Relaxed structures: RaSrSe2

In RaSrSe2, every Sr atom was replaced by Ca, Ba or Pb. Each began in the structure of RaSrSe2, and the atoms and the lattice relaxed within its symmetry.

RaSrSe2 (R-3m), relaxed in PBEsol (our DFT code):
{"group": "R-3m", "cell": {"a": 4.567, "c": 22.513}, "sites": [["Ra", "3a", 0, 0, 0], ["Se", "6c", 0, 0, 0.2431], ["Sr", "3b", 0, 0, 0.5]]}

RaSrSe2 (R-3m), relaxed in r2SCAN (our DFT code):
{"group": "R-3m", "cell": {"a": 4.63, "c": 22.827}, "sites": [["Ra", "3a", 0, 0, 0], ["Se", "6c", 0, 0, 0.2431], ["Sr", "3b", 0, 0, 0.5]]}

RaSrSe2 (R-3m), relaxed in optB88-vdW (VASP):
{"group": "R-3m", "cell": {"a": 4.616, "c": 22.76}, "sites": [["Ra", "3a", 0, 0, 0], ["Se", "6c", 0, 0, 0.243], ["Sr", "3b", 0, 0, 0.5]]}

RaSrSe2 (R-3m), relaxed in SOGGA (VASP):
{"group": "R-3m", "cell": {"a": 4.555, "c": 22.462}, "sites": [["Ra", "3a", 0, 0, 0], ["Se", "6c", 0, 0, 0.2432], ["Sr", "3b", 0, 0, 0.5]]}

RaSrSe2 (R-3m), relaxed in r2SCAN+SOC (our DFT code):
{"group": "R-3m", "cell": {"a": 4.627, "c": 22.818}, "sites": [["Ra", "3a", 0, 0, 0], ["Se", "6c", 0, 0, 0.2431], ["Sr", "3b", 0, 0, 0.5]]}

RaCaSe2 (R-3m), relaxed in PBEsol (our DFT code):
{"group": "R-3m", "cell": {"a": 4.445, "c": 22.018}, "sites": [["Ca", "3b", 0, 0, 0.5], ["Ra", "3a", 0, 0, 0], ["Se", "6c", 0, 0, 0.2388]]}

RaCaSe2 (R-3m), relaxed in optB88-vdW (VASP):
{"group": "R-3m", "cell": {"a": 4.485, "c": 22.266}, "sites": [["Ca", "3b", 0, 0, 0.5], ["Ra", "3a", 0, 0, 0], ["Se", "6c", 0, 0, 0.2385]]}

RaCaSe2 (R-3m), relaxed in SOGGA (VASP):
{"group": "R-3m", "cell": {"a": 4.433, "c": 21.967}, "sites": [["Ca", "3b", 0, 0, 0.5], ["Ra", "3a", 0, 0, 0], ["Se", "6c", 0, 0, 0.2388]]}

RaCaSe2 (R-3m), relaxed in r2SCAN+SOC (our DFT code):
{"group": "R-3m", "cell": {"a": 4.499, "c": 22.325}, "sites": [["Ca", "3b", 0, 0, 0.5], ["Ra", "3a", 0, 0, 0], ["Se", "6c", 0, 0, 0.2389]]}

RaBaSe2 (R-3m), relaxed in PBEsol (our DFT code):
{"group": "R-3m", "cell": {"a": 4.699, "c": 23.047}, "sites": [["Ba", "3b", 0, 0, 0.5], ["Ra", "3a", 0, 0, 0], ["Se", "6c", 0, 0, 0.2474]]}

RaBaSe2 (R-3m), relaxed in optB88-vdW (VASP):
{"group": "R-3m", "cell": {"a": 4.749, "c": 23.29}, "sites": [["Ba", "3b", 0, 0, 0.5], ["Ra", "3a", 0, 0, 0], ["Se", "6c", 0, 0, 0.2474]]}

RaBaSe2 (R-3m), relaxed in SOGGA (VASP):
{"group": "R-3m", "cell": {"a": 4.683, "c": 22.972}, "sites": [["Ba", "3b", 0, 0, 0.5], ["Ra", "3a", 0, 0, 0], ["Se", "6c", 0, 0, 0.2474]]}

RaBaSe2 (R-3m), relaxed in r2SCAN+SOC (our DFT code):
{"group": "R-3m", "cell": {"a": 4.767, "c": 23.377}, "sites": [["Ba", "3b", 0, 0, 0.5], ["Ra", "3a", 0, 0, 0], ["Se", "6c", 0, 0, 0.2476]]}

RaPbSe2 (R-3m), relaxed in PBEsol (our DFT code):
{"group": "R-3m", "cell": {"a": 4.549, "c": 22.223}, "sites": [["Pb", "3b", 0, 0, 0.5], ["Ra", "3a", 0, 0, 0], ["Se", "6c", 0, 0, 0.2431]]}

RaPbSe2 (R-3m), relaxed in optB88-vdW (VASP):
{"group": "R-3m", "cell": {"a": 4.612, "c": 22.45}, "sites": [["Pb", "3b", 0, 0, 0.5], ["Ra", "3a", 0, 0, 0], ["Se", "6c", 0, 0, 0.2434]]}

RaPbSe2 (R-3m), relaxed in SOGGA (VASP):
{"group": "R-3m", "cell": {"a": 4.528, "c": 22.154}, "sites": [["Pb", "3b", 0, 0, 0.5], ["Ra", "3a", 0, 0, 0], ["Se", "6c", 0, 0, 0.2429]]}

RaPbSe2 (R-3m), relaxed in r2SCAN+SOC (our DFT code):
{"group": "R-3m", "cell": {"a": 4.617, "c": 22.437}, "sites": [["Pb", "3b", 0, 0, 0.5], ["Ra", "3a", 0, 0, 0], ["Se", "6c", 0, 0, 0.243]]}

RaBaSe2 (R-3m), held on the lattice of RaSrSe2, relaxed in HSE06 (our DFT code):
{"group": "R-3m", "cell": {"a": 4.623, "c": 22.778}, "sites": [["Ba", "3b", 0, 0, 0.5], ["Ra", "3a", 0, 0, 0], ["Se", "6c", 0, 0, 0.2474]]}

RaBaSe2 (R-3m), held on the lattice of RaSrSe2, relaxed in PBEsol (our DFT code):
{"group": "R-3m", "cell": {"a": 4.567, "c": 22.514}, "sites": [["Ba", "3b", 0, 0, 0.5], ["Ra", "3a", 0, 0, 0], ["Se", "6c", 0, 0, 0.2472]]}

RaBaSe2 (R-3m), held on the lattice of RaSrSe2, relaxed in r2SCAN (our DFT code):
{"group": "R-3m", "cell": {"a": 4.63, "c": 22.826}, "sites": [["Ba", "3b", 0, 0, 0.5], ["Ra", "3a", 0, 0, 0], ["Se", "6c", 0, 0, 0.2473]]}

RaBaSe2 (R-3m), held on the lattice of RaSrSe2, relaxed in optB88-vdW (VASP):
{"group": "R-3m", "cell": {"a": 4.615, "c": 22.761}, "sites": [["Ba", "3b", 0, 0, 0.5], ["Ra", "3a", 0, 0, 0], ["Se", "6c", 0, 0, 0.2472]]}

RaBaSe2 (R-3m), held on the lattice of RaSrSe2, relaxed in SOGGA (VASP):
{"group": "R-3m", "cell": {"a": 4.555, "c": 22.461}, "sites": [["Ba", "3b", 0, 0, 0.5], ["Ra", "3a", 0, 0, 0], ["Se", "6c", 0, 0, 0.2471]]}

RaBaSe2 (R-3m), held on the lattice of RaSrSe2, relaxed in r2SCAN+SOC (our DFT code):
{"group": "R-3m", "cell": {"a": 4.627, "c": 22.813}, "sites": [["Ba", "3b", 0, 0, 0.5], ["Ra", "3a", 0, 0, 0], ["Se", "6c", 0, 0, 0.2474]]}
